Relaxed structures: P63/mmc MoS2(0001) on R-3m Sb2Te3(0001)

7 cells of MoS2(0001) on 4 of Sb2Te3(0001), with [1-540] along [1-210]; the film is strained by +2.0% and +2.0% in the plane and −0.4% along its normal. The learned potential PET-MAD placed the film on the substrate, for up to three pairs of terminations. DFT then relaxed up to 6 Å on each side of the interface, with the rest of the substrate held and the rest of the film rigid, and the same atoms of each slab alone.

The interface (28 Mo, 56 S, 24 Sb and 36 Te atoms), relaxed in r2SCAN+rVV10:
144
Lattice="8.5641 0 0 -4.2821 7.4168 0 0 0 67.2" pbc="T T F"
Te 0.005 0 7.112
Te 4.287 0 7.112
Te -2.136 3.709 7.112
Te 2.146 3.709 7.112
Sb 2.145 1.239 8.804
Sb 6.427 1.239 8.804
Sb 0.004 4.948 8.804
Sb 4.286 4.948 8.804
Te 0.002 2.474 10.776
Te 4.284 2.474 10.776
Te -2.139 6.183 10.776
Te 2.143 6.183 10.776
Sb 0 0 12.743
Sb 4.282 0 12.743
Sb -2.141 3.708 12.743
Sb 2.141 3.708 12.743
Te 2.141 1.236 14.445
Te 6.423 1.236 14.445
Te 0 4.944 14.445
Te 4.282 4.944 14.445
Te 0 2.472 17.473
Te 4.282 2.472 17.473
Te -2.141 6.181 17.473
Te 2.141 6.181 17.473
Sb 0 0 19.175
Sb 4.282 0 19.175
Sb -2.141 3.708 19.175
Sb 2.141 3.708 19.175
Te 2.141 1.236 21.148
Te 6.423 1.236 21.148
Te 0 4.944 21.148
Te 4.282 4.944 21.148
Sb 0 2.472 23.122
Sb 4.282 2.472 23.122
Sb -2.141 6.181 23.122
Sb 2.141 6.181 23.122
Te 0 0 24.823
Te 4.282 0 24.823
Te -2.141 3.708 24.823
Te 2.141 3.708 24.823
Te 2.141 1.236 27.852
Te 6.423 1.236 27.852
Te 0 4.944 27.852
Te 4.282 4.944 27.852
Sb 0 2.472 29.553
Sb 4.282 2.472 29.553
Sb -2.141 6.181 29.553
Sb 2.141 6.181 29.553
Te 4.279 0.012 31.527
Te 8.556 0.002 31.533
Te 2.138 3.703 31.525
Te 6.409 3.713 31.527
Sb 2.151 1.235 33.509
Sb 6.425 1.235 33.515
Sb 0.005 4.94 33.485
Sb 4.285 4.936 33.505
Te 0.003 2.501 35.198
Te 4.269 2.475 35.214
Te -2.145 6.16 35.186
Te 2.106 6.192 35.195
S 4.941 0.518 38.6
S -0.571 1.569 38.618
S 2.486 2.638 38.603
S 5.554 3.705 38.602
S 0.045 4.76 38.598
S 3.116 5.815 38.618
S -2.407 6.887 38.626
Mo 6.772 0.163 40.149
Mo 4.327 2.287 40.135
Mo -1.179 3.345 40.14
Mo 1.88 4.405 40.14
Mo -0.567 6.526 40.142
Mo 1.265 1.23 40.154
Mo 4.942 5.465 40.154
S 4.936 0.522 41.676
S -0.572 1.581 41.684
S 2.496 2.643 41.677
S 5.553 3.693 41.677
S 0.046 4.758 41.674
S 3.103 5.814 41.684
S -2.398 6.879 41.688
S 6.777 0.166 44.779
S 1.271 1.225 44.779
S 4.33 2.285 44.779
S -1.176 3.344 44.779
S 1.883 4.404 44.779
S 4.941 5.463 44.779
S -0.564 6.523 44.779
Mo 4.941 0.519 46.319
Mo -0.564 1.579 46.319
Mo 2.494 2.638 46.319
Mo 5.553 3.698 46.319
Mo 0.047 4.757 46.319
Mo 3.106 5.817 46.319
Mo -2.399 6.876 46.319
S 6.776 0.165 47.859
S 1.271 1.225 47.859
S 4.33 2.284 47.859
S -1.176 3.344 47.859
S 1.883 4.403 47.859
S 4.941 5.463 47.859
S -0.564 6.522 47.859
S 4.922 0.552 50.957
S -0.583 1.612 50.957
S 2.476 2.671 50.957
S 5.534 3.731 50.957
S 0.029 4.79 50.957
S 3.087 5.85 50.957
S -2.418 6.91 50.957
Mo 6.758 0.199 52.497
Mo 1.253 1.258 52.497
Mo 4.311 2.318 52.497
Mo -1.194 3.377 52.497
Mo 1.865 4.437 52.497
Mo 4.923 5.496 52.497
Mo -0.582 6.556 52.497
S 4.923 0.551 54.038
S -0.583 1.611 54.038
S 2.476 2.67 54.038
S 5.535 3.73 54.038
S 0.029 4.789 54.038
S 3.088 5.849 54.038
S -2.418 6.908 54.038
S 6.758 0.2 57.08
S 1.252 1.26 57.08
S 4.311 2.319 57.08
S -1.195 3.379 57.08
S 1.864 4.438 57.08
S 4.922 5.498 57.08
S -0.583 6.557 57.08
Mo 4.922 0.552 58.62
Mo -0.583 1.611 58.62
Mo 2.475 2.671 58.62
Mo 5.534 3.731 58.62
Mo 0.028 4.79 58.62
Mo 3.087 5.85 58.62
Mo -2.419 6.909 58.62
S 6.758 0.199 60.16
S 1.253 1.259 60.16
S 4.311 2.318 60.16
S -1.194 3.378 60.16
S 1.864 4.437 60.16
S 4.923 5.497 60.16
S -0.583 6.556 60.16

The strained slab of P63/mmc MoS2(0001) alone (28 Mo and 56 S atoms), relaxed in r2SCAN+rVV10:
84
Lattice="8.5641 0 0 -4.2821 7.4168 0 0 0 34.56" pbc="T T F"
S 4.94 0.518 6.516
S -0.566 1.578 6.516
S 2.493 2.638 6.516
S 5.551 3.697 6.516
S 0.046 4.757 6.516
S 3.104 5.816 6.516
S -2.401 6.876 6.516
Mo 6.774 0.166 8.05
Mo 1.268 1.225 8.05
Mo 4.327 2.285 8.05
Mo -1.178 3.344 8.05
Mo 1.88 4.404 8.05
Mo 4.939 5.463 8.05
Mo -0.567 6.523 8.05
S 4.94 0.518 9.586
S -0.566 1.578 9.586
S 2.493 2.638 9.586
S 5.551 3.697 9.586
S 0.046 4.757 9.586
S 3.104 5.816 9.586
S -2.401 6.876 9.586
S 6.775 0.164 12.649
S 1.27 1.223 12.649
S 4.328 2.283 12.649
S -1.177 3.342 12.649
S 1.881 4.402 12.649
S 4.94 5.461 12.649
S -0.566 6.521 12.649
Mo 4.94 0.517 14.189
Mo -0.566 1.577 14.189
Mo 2.493 2.636 14.189
Mo 5.551 3.696 14.189
Mo 0.046 4.755 14.189
Mo 3.104 5.815 14.189
Mo -2.401 6.874 14.189
S 6.775 0.163 15.729
S 1.269 1.223 15.729
S 4.328 2.282 15.729
S -1.178 3.342 15.729
S 1.881 4.401 15.729
S 4.94 5.461 15.729
S -0.566 6.52 15.729
S 4.921 0.55 18.828
S -0.585 1.61 18.828
S 2.474 2.669 18.828
S 5.532 3.729 18.828
S 0.027 4.788 18.828
S 3.086 5.848 18.828
S -2.42 6.907 18.828
Mo 6.757 0.197 20.367
Mo 1.251 1.256 20.367
Mo 4.31 2.316 20.367
Mo -1.196 3.375 20.367
Mo 1.863 4.435 20.367
Mo 4.922 5.494 20.367
Mo -0.584 6.554 20.367
S 4.921 0.549 21.908
S -0.584 1.608 21.908
S 2.474 2.668 21.908
S 5.533 3.727 21.908
S 0.028 4.787 21.908
S 3.086 5.847 21.908
S -2.419 6.906 21.908
S 6.756 0.198 24.95
S 1.251 1.257 24.95
S 4.309 2.317 24.95
S -1.196 3.377 24.95
S 1.862 4.436 24.95
S 4.921 5.495 24.95
S -0.585 6.555 24.95
Mo 4.921 0.55 26.491
Mo -0.585 1.609 26.491
Mo 2.474 2.669 26.491
Mo 5.532 3.728 26.491
Mo 0.027 4.788 26.491
Mo 3.085 5.848 26.491
Mo -2.42 6.907 26.491
S 6.756 0.197 28.03
S 1.251 1.256 28.03
S 4.31 2.316 28.03
S -1.196 3.376 28.03
S 1.863 4.435 28.03
S 4.921 5.495 28.03
S -0.584 6.554 28.03
